Relaxed surfaces of CuReAl2 (P4/mmm)

Miller indices refer to the conventional cell with roughly a = 4.2 Å, c = 3.1 Å. A slab's termination, or an adsorbate's site, needn't be the most stable one. Unless it was free, the lattice is the bulk crystal's, which may come from another functional.

A (111) slab (14 Al, 7 Cu and 7 Re atoms), relaxed in r2SCAN:
28
Lattice="5.2006 0 0 1.9783 4.8096 0 0 0 27.4136" pbc="T T F"
Al 4.426 1.225 7.057
Al 2.817 3.627 7.057
Cu 5.384 3.607 7.224
Re 1.815 1.216 7.456
Re 6.759 4.528 9.337
Cu 3.231 2.165 9.413
Al 5.766 2.115 9.458
Al 4.15 4.528 9.458
Al 3.87 0.841 11.528
Al 2.25 3.259 11.528
Cu 1.244 0.834 11.584
Re 4.854 3.252 11.583
Re 2.855 1.913 13.707
Al 5.455 1.913 13.707
Al 3.844 4.318 13.707
Cu 6.444 4.318 13.707
Re 0.856 0.574 15.83
Cu 4.466 2.992 15.83
Al 3.46 0.567 15.885
Al 1.84 2.984 15.885
Cu 2.479 1.661 18.001
Al 5.145 1.71 17.956
Al 3.539 4.107 17.956
Re 6.13 4.107 18.077
Re 3.895 2.61 19.958
Cu 0.326 0.218 20.19
Al 2.893 0.199 20.356
Al 1.284 2.6 20.356

A (101) slab (24 Al, 12 Cu and 12 Re atoms), relaxed in r2SCAN:
48
Lattice="5.2006 0 0 0 8.1872 0 0 0 29.6688" pbc="T T F"
Al 1.015 0 7.434
Cu 2.251 4.094 7.45
Al 3.893 2.134 8.257
Al 3.893 6.053 8.257
Re 1.281 2.129 8.682
Re 1.281 6.058 8.682
Al 2.471 0 9.632
Cu 5.076 4.094 9.683
Cu 5.077 0 9.754
Al 2.569 4.094 9.904
Re 3.649 1.955 10.969
Re 3.649 6.232 10.969
Al 1.044 2.022 11.16
Al 1.044 6.165 11.16
Al 4.496 4.094 12.165
Cu 2.072 0 12.289
Al 4.678 0 12.403
Cu 1.945 4.094 12.372
Al 2.945 2.047 13.506
Al 2.945 6.14 13.506
Re 0.334 2.152 13.61
Re 0.334 6.035 13.61
Al 1.266 0 14.708
Cu 3.93 0 14.84
Cu 3.983 4.094 14.829
Al 1.446 4.094 14.961
Re 2.379 1.941 16.059
Re 2.379 6.246 16.059
Al 4.968 2.047 16.163
Al 4.968 6.141 16.163
Cu 0.768 0 17.297
Al 3.236 4.094 17.265
Cu 0.641 4.094 17.38
Al 3.417 0 17.504
Al 1.669 2.072 18.509
Al 1.669 6.116 18.509
Re 4.265 2.139 18.7
Re 4.265 6.049 18.7
Al 0.144 0 19.765
Cu 2.837 4.094 19.915
Cu 2.838 0 19.986
Al 0.242 4.094 20.037
Re 1.431 1.965 20.987
Re 1.431 6.223 20.987
Al 4.02 1.96 21.412
Al 4.02 6.227 21.412
Cu 0.462 0 22.219
Al 1.698 4.094 22.235
